Relaxed structures: La3Mg on amorphous Al2O3

The learned potential PET-MAD made the oxide and the electrode by melting and quenching. DFT then relaxed the atoms toward forces of 0.1 eV/Å.

A periodic stack of oxide and electrode (Al58La27Mg9O87), relaxed in r2SCAN:
181
Lattice="10.5 0 0 0 10.5 0 0 0 26.7873" pbc="T T T"
O 1.496 2.102 0.008
O 6.191 3.395 0.223
O 9.072 4.471 0.297
O 3.533 4.184 0.451
O 2.768 7.943 0.473
Al 5.762 1.691 0.556
O 6.192 5.875 0.592
Al 0.503 0.659 0.651
O 4.036 1.204 0.654
Al 2.945 5.994 0.68
Al 3.546 9.792 0.699
Al 2.961 2.589 1.01
Al 7.356 4.553 1.033
O 1.159 6.125 0.979
O 1.739 9.996 1.134
Al 1.232 8.125 1.424
O 9.909 8.282 1.426
Al 10.192 5.301 1.508
Al 5.536 7.326 1.503
O 5.022 9.152 1.581
O 10.168 1.429 1.999
O 6.367 1.174 2.135
O 4.033 6.463 2.135
O 8.761 6.129 2.264
O 2.421 2.602 2.713
O 7.54 3.911 2.69
Al 8.598 8.01 2.722
O 8.14 9.786 2.711
Al 6.338 9.917 2.663
O 6.683 7.722 2.824
O 0.271 4.289 2.886
Al 0.647 2.55 3
O 1.642 7.71 3.144
Al 9.298 0.552 3.411
Al 6.66 2.476 3.36
O 5.084 3.13 3.544
Al 3.056 6.673 3.614
Al 8.153 5.256 3.709
Al 3.48 3.37 4.041
O 10.423 9.846 4.077
O 8.017 1.623 4.225
O 2.592 5.017 4.154
O 5.724 9.637 4.3
O 0.206 1.763 4.446
O 9.194 7.604 4.35
Al 5.923 7.654 4.524
Al 0.539 8.236 4.535
Al 0.711 4.984 4.632
O 6.728 5.901 4.612
O 9.369 4.912 4.922
O 4.084 7.463 4.853
O 0.932 6.649 5.427
Al 0.589 0.327 5.51
O 1.714 9.236 5.617
O 3.381 2.981 5.739
Al 8.306 1.837 6.016
Al 8.48 7.417 5.997
O 6.92 8.237 5.962
Al 6.052 9.851 6.024
O 6.868 3.239 6.083
O 0.832 4.054 6.171
Al 6.649 4.992 6.168
Al 3.23 8.502 6.215
O 9.501 0.516 6.395
O 6.904 0.752 6.706
Al 9.602 4.756 6.749
O 1.538 1.228 6.753
O 8.084 5.846 6.889
O 9.773 8.194 6.885
O 4.587 9.373 6.865
La 3.054 4.979 7.044
O 5.281 5.563 7.038
Al 3.274 1.808 7.11
O 9.241 3.023 7.139
Al 0.714 7.235 7.213
Al 5.965 2.281 7.395
Al 0.585 2.65 7.393
O 2.499 7.411 7.467
O 0.061 5.756 7.956
La 8.945 9.93 8.405
La 6.149 6.644 8.966
La 4.874 0.047 9.179
La 1.649 0.552 9.5
Mg 2.784 7.561 9.641
Mg 9.606 6.332 9.694
La 8.783 2.723 10.016
Mg 5.224 3.445 10.079
La 1.756 3.921 10.319
La 7.439 8.674 10.991
Mg 0.511 8.269 11.521
Mg 7.332 5.204 12.076
La 10.272 0.896 12.309
La 3.937 5.704 12.365
La 3.436 1.653 12.507
Mg 10.337 5.413 12.568
La 3.961 9.082 12.66
La 6.66 1.22 12.756
La 8.17 8.439 14.064
La 8.844 2.987 14.477
La 1.785 7.422 14.684
La 1.598 3.577 15.023
La 4.226 0.947 15.637
La 5.585 3.907 15.575
La 9.057 5.906 15.672
La 0.505 10.331 15.693
Mg 5.245 7.71 15.839
Mg 7.458 0.28 16.429
Mg 2.852 9.143 17.75
La 9.947 7.693 17.83
La 9.596 2.799 17.939
La 6.886 5.609 18.126
La 2.793 5.719 18.139
Al 6.416 2.233 18.271
Al 0.527 0.026 19.063
La 3.351 1.841 19.33
O 3.43 7.892 19.252
O 0.346 1.73 19.722
O 2.995 4.069 19.714
O 2.231 10.197 19.677
La 7.521 10.129 19.758
O 4.955 5.829 19.879
Al 5.062 7.581 19.939
O 6.859 7.645 19.884
O 5.754 1.605 20.044
Al 10.194 5.249 20.083
O 10.055 9.323 20.054
Al 2.828 8.914 20.688
Al 4.135 4.667 20.877
O 9.57 6.643 21.13
O 4.608 8.749 21.25
Al 0.566 2.432 21.337
Al 7.781 6.948 21.287
O 1.684 7.749 21.421
Al 10.269 8.276 21.462
O 2.268 2.113 21.608
O 0.238 4.228 21.603
Al 5.949 1.891 21.837
O 4.884 3.432 21.918
O 7.323 0.584 21.96
O 8.233 8.529 21.961
O 6.913 5.812 22.206
O 3.396 5.356 22.395
O 10.006 1.769 22.505
O 2.714 9.982 22.515
Al 2.467 6.807 22.72
O 4.742 0.829 22.767
O 7.193 2.872 22.843
Al 4.462 9.385 22.925
Al 3.044 1.374 22.957
Al 7.492 9.655 23.016
O 0.044 8.917 23.117
Al 8.468 1.668 23.199
Al 0.003 4.794 23.25
Al 4.238 4.137 23.439
Al 7.131 4.577 23.363
O 0.946 6.287 23.586
O 3.629 7.818 23.641
Al 1.415 9.855 23.715
O 6.027 9.196 23.876
O 8.834 4.818 24.004
O 8.375 0.077 24.172
O 3.208 2.927 24.172
O 1.71 0.972 24.257
Al 0.235 7.688 24.433
O 5.613 4.577 24.498
O 0.526 3.808 24.719
Al 1.704 2.538 25.049
O 1.637 8.627 25.009
O 8.694 2.343 25.118
Al 9.376 3.888 25.439
Al 3.289 7.903 25.432
O 9.522 7.488 25.556
Al 6.046 9.485 25.666
Al 8.309 0.792 25.753
O 4.277 9.38 25.84
O 3.883 6.23 25.919
O 6.568 0.664 26.145
Al 5.091 4.82 26.276
O 9.607 10.41 26.571
Al 8.995 8.641 26.697
O 7.236 8.65 26.651

A periodic stack of oxide and electrode (Al58La27Mg9O87), relaxed in r2SCAN:
181
Lattice="10.5 0 0 0 10.5 0 0 0 27.4076" pbc="T T T"
O 10.372 7.231 0.031
O 6.054 10.226 0.073
Al 5.97 8.526 0.179
O 6.981 3.962 0.256
Al 5.279 3.94 0.438
O 0.56 1.478 0.5
Al 0.83 3.238 0.592
O 7.708 8.071 0.594
Al 5.855 1.158 0.941
Al 2.627 5.174 0.874
O 0.71 9.375 1.125
O 4.604 8.14 1.168
Al 8.09 3.284 1.374
O 9.827 3.784 1.39
O 2.384 3.505 1.538
O 7.545 1.565 1.616
O 1.78 6.395 1.826
Al 0.497 7.691 1.78
Al 0.919 0.423 1.934
O 5.011 3.909 2.24
Al 7.854 7.596 2.289
O 4.88 1.275 2.43
O 9.417 6.77 2.416
O 2.457 0.882 2.629
Al 3.514 2.638 2.652
O 6.375 6.682 2.657
Al 8.202 0.419 2.836
Al 9.625 5.008 2.755
Al 4.753 7.534 2.756
O 7.931 4.347 2.862
O 9.985 0.52 2.963
Al 6.249 4.923 3.088
O 7.744 9.165 3.165
Al 3.92 0.094 3.31
O 3.809 6.231 3.456
O 0.596 4.912 3.706
Al 1.942 6.282 3.673
O 1.023 7.871 3.689
O 4.5 8.977 3.835
O 2.979 3.176 4.331
O 8.033 1.084 4.448
Al 10.007 0.747 4.766
O 5.958 4.999 4.797
O 3.931 0.801 4.912
Al 1.362 3.94 5.012
Al 7.795 8.858 5.01
O 0.012 2.417 5.067
Al 4.241 5.554 5.223
Al 0.503 8.726 5.155
O 1.163 10.394 5.158
O 2.37 5.64 5.309
O 9.402 9.518 5.332
O 7.701 7.189 5.356
Al 4.855 8.892 5.669
Al 3.983 2.495 5.756
O 6.457 9.811 5.798
Al 7.032 1.133 5.917
Al 7.298 5.585 5.928
Al 2.625 0.287 6.008
O 4.641 7.16 5.967
O 8.814 4.644 6.148
O 5.721 2.27 6.285
Al 9.581 3.032 6.479
O 4.093 4.181 6.559
O 0.725 4.113 6.672
O 0.839 7.988 6.675
O 3.521 9.449 6.742
O 2.796 1.749 6.949
O 8.392 1.707 6.927
O 6.507 5.145 7.443
La 2.771 7.042 7.495
Al 5.512 3.647 7.652
Al 10.005 5.205 7.662
La 10.001 8.483 8.531
La 1.972 3.347 8.633
La 3.526 0.076 9.191
La 8.655 1.858 9.366
La 7.229 5.563 9.594
Mg 6.021 8.613 10.543
La 0.351 5.633 10.56
La 5.027 2.87 11.033
La 2.71 7.54 11.108
Mg 1.559 1.718 11.578
La 9.906 9.486 11.848
La 9.031 3.129 12.376
La 8.96 6.755 12.746
La 7.122 0.172 12.787
La 5.145 6.074 13.011
La 3.962 10.327 13.013
Mg 2.115 4.389 13.174
La 6.635 3.784 14.441
La 10.361 1.203 14.663
La 1.69 8.165 14.902
La 3.44 1.971 15.249
La 5.46 7.979 15.361
La 9.089 8.723 15.524
La 10.15 5.021 15.662
Mg 6.482 0.639 16.069
Mg 3.41 5.215 16.127
Mg 7.341 5.839 17.332
Mg 3.827 10.095 17.462
La 8.777 2.523 17.614
Mg 0.645 10.296 17.561
La 0.342 6.617 18.205
La 5.448 3.12 18.298
La 1.719 3.156 18.27
Mg 4.547 7.076 18.319
La 7.448 9.081 18.776
Al 8.447 4.624 19.751
O 9.183 2.995 20.047
O 4.024 7.456 20.229
O 2.016 4.936 20.296
O 1.252 7.687 20.359
O 5.805 9.844 20.371
O 5.803 2.344 20.592
Al 2.581 6.558 20.658
O 1.14 2.279 20.887
Al 9.136 6.703 21.041
O 8.513 8.366 21.045
O 2.927 10.068 21.031
Al 4.439 8.972 21.052
Al 1.324 9.229 21.138
O 0.044 10.457 21.148
Al 6.403 0.807 21.182
Al 9.859 1.813 21.176
O 8.177 0.75 21.322
O 7.902 5.404 21.351
O 3.436 2.691 21.493
Al 1.975 3.736 21.542
Al 2.463 1.204 21.58
Al 9.026 9.797 21.855
Al 5.074 3.26 21.956
O 5.149 5.044 22.052
O 2.701 6.475 22.454
O 10.034 6.584 22.616
O 4.718 8.383 22.715
O 5.688 0.51 22.795
Al 6.924 5.022 22.758
O 6.857 3.156 22.851
O 1.21 8.769 22.875
O 9.921 2.395 22.959
Al 4.519 6.498 23.026
O 1.803 0.884 23.201
Al 1.183 7.04 23.179
O 1.815 3.806 23.326
O 9.355 9.912 23.594
Al 8.411 2.883 23.716
O 6.333 6.465 23.655
O 4.647 3.037 23.779
O 8.44 4.653 24.036
Al 0.66 10.113 23.98
Al 5.857 1.759 24.077
Al 1.081 2.275 24.113
Al 5.09 9.633 24.074
Al 9.449 6.054 24.22
Al 3.284 3.939 24.412
O 3.893 5.636 24.628
O 7.608 1.548 24.683
O 6.825 9.241 24.656
O 0.651 6.292 24.751
Al 6.881 7.484 24.928
Al 8.246 10.373 24.933
O 4.777 0.685 25.047
O 0.271 1.092 25.166
O 4.066 8.555 25.186
O 8.586 7.206 25.313
O 2.564 2.671 25.46
O 1.059 9.197 25.486
Al 4.184 6.64 26.099
Al 3.642 1.412 26.188
Al 2.68 8.97 26.156
O 5.871 7.202 26.339
Al 1.021 6.381 26.448
O 9.18 9.873 26.396
Al 0.519 0.094 26.655
O 2.562 7.217 26.676
O 2.62 0.115 26.807
Al 9.033 8.154 26.814
O 1.303 4.758 27.091
O 4.787 2.278 27.339
O 4.152 5.227 27.359

A periodic stack of oxide and electrode (Al58La27Mg9O87), relaxed in r2SCAN:
181
Lattice="10.5 0 0 0 10.5 0 0 0 27.4927" pbc="T T T"
O 1.82 1.34 0.274
O 7.663 9.907 0.479
O 4.368 2.922 0.682
O 5.384 7.667 0.832
Al 3.507 1.429 0.923
Al 9.15 5.411 0.929
O 4.678 0.034 1.009
Al 1.917 5.865 1.005
O 8.545 3.703 1.135
Al 9.494 9.762 1.114
Al 5.975 3.397 1.233
Al 3.893 8.734 1.181
O 0.878 9.593 1.3
Al 6.401 0.197 1.426
O 7.936 6.489 1.381
O 9.688 1.001 1.485
O 6.857 1.893 1.49
O 0.235 5.415 1.677
O 2.738 7.275 1.782
Al 1.018 0.808 1.894
Al 6.357 6.585 1.973
O 5.54 4.956 2.137
Al 8.682 2.277 2.308
O 2.443 4.727 2.506
O 2.709 1.479 2.555
O 9.226 8.823 2.563
O 3.759 9.146 2.985
O 10.421 2.835 3.112
Al 0.784 4.393 3.062
Al 4.046 4.999 3.146
O 6.55 9.867 3.054
Al 2.876 7.695 3.48
O 6.68 7.257 3.631
Al 7.793 8.658 3.579
O 0.579 0.252 3.684
O 7.874 2.011 3.843
Al 10.453 9.108 3.853
O 4.107 6.529 4.046
Al 5.002 9.839 4.003
Al 3.399 2.095 4.071
O 4.26 3.682 4.3
O 4.868 1.075 4.404
O 1.33 8.011 4.369
Al 0.372 1.792 4.533
O 0.723 4.916 4.733
Al 6.596 1.628 4.931
O 8.991 8.808 4.919
O 1.944 2.527 5.002
Al 5.651 7.081 5.139
O 5.033 8.752 5.359
O 8.506 4.318 5.838
O 7.113 0.314 6.005
O 10.014 1.468 5.997
Al 4.865 4.033 5.986
Al 9.985 5.058 6.023
Al 1.966 4.234 6.068
Al 1.216 7.374 6.09
O 6.196 2.897 6.153
O 5.473 5.651 6.201
O 10.028 6.801 6.376
O 2.233 6.013 6.502
O 7.114 7.487 6.473
Al 8.786 8.081 6.568
Al 8.66 0.572 6.74
O 3.439 3.641 6.904
Al 7.596 3.556 7.061
O 0.489 3.908 7.067
O 1.529 8.588 7.283
O 9.389 9.582 7.392
Al 10.331 2.363 7.605
La 5.608 9.43 7.636
O 8.5 2.122 7.811
Al 6.344 6.329 7.818
O 7.161 4.756 8.247
O 0.815 1.076 8.306
Al 0.592 9.694 8.349
La 2.92 6.83 8.712
La 3.202 2.06 8.764
Mg 8.283 5.248 9.901
La 7.312 1.611 10.417
Mg 1.006 4.532 10.506
Mg 5.358 4.484 10.588
La 5.942 8.219 10.563
Mg 2.918 9.561 10.692
La 0.39 1.109 10.922
La 9.525 8.206 10.954
La 3.209 2.253 12.06
La 3.406 6.37 12.602
La 9.363 3.709 12.847
La 7.028 6.312 13.059
La 0.27 6.64 13.347
Mg 1.718 9.717 13.49
La 8.604 0.279 13.635
Mg 6.169 2.812 13.671
La 5.238 9.418 13.729
Mg 1.829 4.127 15.072
La 2.923 7.454 15.821
La 4.001 1.131 15.924
La 5.059 5.256 15.972
La 8.976 8.328 15.982
La 0.549 0.93 16.111
La 8.921 4.156 16.41
La 7.332 1.095 16.528
Mg 5.81 8.493 16.966
La 0.876 6.466 18.01
La 2.817 3.493 18.332
O 9.288 4.978 18.587
Al 4.237 6.811 18.708
Mg 9.86 1.554 18.973
Al 9.637 8.978 18.996
La 2.406 9.846 19.014
La 7.658 6.524 19.359
La 6.359 10.228 19.757
O 1.135 4.908 20.004
Al 9.954 4.37 20.113
O 0.618 8.447 20.068
O 8.366 8.643 20.421
O 9.663 2.7 20.628
O 3.117 3.447 20.717
O 9.175 5.444 21.235
La 5.24 4.19 21.324
O 2.254 0.607 21.39
O 7.945 0.519 21.495
Al 2.045 4.957 21.532
O 6.71 5.991 21.63
Al 0.913 8.126 21.748
Al 8.534 2.119 21.834
Al 2.454 2.252 21.83
Al 3.618 10.019 21.873
Al 8.564 9.444 21.967
O 2.603 8.503 22.122
O 7.412 3.415 22.276
O 3.528 5.62 22.33
O 1.045 6.437 22.389
Al 8.186 4.983 22.569
O 1.515 3.589 22.666
O 10.172 9.071 22.764
Al 6.627 7.146 22.905
O 7.266 8.826 23.05
Al 3.415 7.23 23.089
O 3.609 2.325 23.181
O 5.081 7.765 23.286
O 9.187 1.712 23.472
O 4.082 10.169 23.672
O 9.684 4.572 23.907
Al 0.457 5.843 23.934
O 7.588 6.045 23.93
Al 5.732 9.463 23.921
Al 2.497 3.499 24.279
O 6.227 0.821 24.44
Al 4.441 1.486 24.523
Al 9.981 2.92 24.512
Al 10.205 9.065 24.588
Al 7.972 1.109 24.696
O 10.021 7.22 24.744
O 1.883 5.165 24.765
O 2.837 7.687 24.759
O 1.118 2.403 25.054
O 8.669 9.978 25.106
O 3.986 3.222 25.34
Al 8.545 6.368 25.372
Al 3.471 9.321 25.445
O 5.266 8.932 25.636
O 1.027 9.829 25.591
O 3.381 0.665 25.742
O 8.617 2.473 25.734
Al 1.672 1.01 26.04
O 4.625 6.042 26.039
Al 2.706 6.27 25.967
O 7.388 7.499 26.146
Al 5.616 7.411 26.512
Al 8.134 9.038 26.546
O 8.935 5.173 26.609
Al 4.423 4.237 26.727
Al 8.01 3.651 26.884
O 6.3 4.02 27.065
O 1.361 6.908 27.053
O 9.752 8.708 27.149
O 2.976 8.93 27.156
O 2.875 4.976 27.302
Al 1.139 8.667 27.252
